Relaxed crystal structures

KIO3 (Pnma), relaxed in r2SCAN:
{"group": "Pnma", "cell": {"a": 6.921, "b": 8.258, "c": 6.575}, "sites": [["K", "4a", 0, 0, 0], ["I", "4c", 0.0197, 0.25, 0.4949], ["O", "4c", 0.1331, 0.25, 0.7419], ["O", "8d", 0.1441, 0.0858, 0.3676]]}

SrSeO3 (Pnma), relaxed in r2SCAN:
{"group": "Pnma", "cell": {"a": 6.773, "b": 8.809, "c": 5.582}, "sites": [["Sr", "4a", 0, 0, 0], ["Se", "4c", 0.0337, 0.25, 0.4861], ["O", "4c", 0.0832, 0.25, 0.7854], ["O", "8d", 0.1682, 0.0999, 0.3814]]}

NaTeO2F (Pnma), relaxed in r2SCAN:
{"group": "Pnma", "cell": {"a": 6.229, "b": 7.998, "c": 5.932}, "sites": [["Na", "4a", 0, 0, 0], ["Te", "4c", -0.0084, 0.25, 0.4558], ["F", "4c", 0.0843, 0.25, 0.7799], ["O", "8d", 0.1674, 0.0804, 0.3544]]}

YAcSe3 (Pnma), relaxed in r2SCAN:
{"group": "Pnma", "cell": {"a": 7.889, "b": 10.556, "c": 7.167}, "sites": [["Y", "4a", 0, 0, 0], ["Ac", "4c", 0.0948, 0.25, 0.4647], ["Se", "4c", 0.4587, 0.25, 0.6304], ["Se", "8d", 0.3123, 0.0638, 0.178]]}

NaBaBr3 (Pnma), relaxed in r2SCAN:
{"group": "Pnma", "cell": {"a": 8.305, "b": 10.679, "c": 7.304}, "sites": [["Na", "4a", 0, 0, 0], ["Ba", "4c", 0.1046, 0.25, 0.4599], ["Br", "4c", 0.4636, 0.25, 0.6276], ["Br", "8d", 0.3171, 0.0605, 0.1707]]}

NaBaI3 (Pnma), relaxed in r2SCAN:
{"group": "Pnma", "cell": {"a": 8.935, "b": 11.582, "c": 7.861}, "sites": [["Na", "4a", 0, 0, 0], ["Ba", "4c", 0.1109, 0.25, 0.4526], ["I", "4c", 0.4608, 0.25, 0.6391], ["I", "8d", 0.3198, 0.0635, 0.1678]]}

NaRaI3 (Pnma), relaxed in r2SCAN:
{"group": "Pnma", "cell": {"a": 9.113, "b": 11.668, "c": 7.938}, "sites": [["Na", "4a", 0, 0, 0], ["Ra", "4c", 0.1093, 0.25, 0.4552], ["I", "4c", 0.4692, 0.25, 0.6251], ["I", "8d", 0.3183, 0.0584, 0.1679]]}

NaBaBr3 (Cmcm), relaxed in r2SCAN:
{"group": "Cmcm", "cell": {"a": 4.474, "b": 13.908, "c": 10.341}, "sites": [["Na", "4a", 0, 0, 0], ["Ba", "4c", 0, 0.2529, 0.25], ["Br", "4c", 0, 0.9201, 0.25], ["Br", "8f", 0, 0.6434, 0.4396]]}

NaBaBr3 (Pnma), relaxed in r2SCAN:
{"group": "Pnma", "cell": {"a": 8.667, "b": 4.708, "c": 15.09}, "sites": [["Na", "4c", 0.1363, 0.25, 0.057], ["Ba", "4c", 0.41, 0.25, 0.8331], ["Br", "4c", 0.3133, 0.25, 0.213], ["Br", "4c", 0.1625, 0.25, 0.4822], ["Br", "4c", 0.0282, 0.25, 0.878]]}
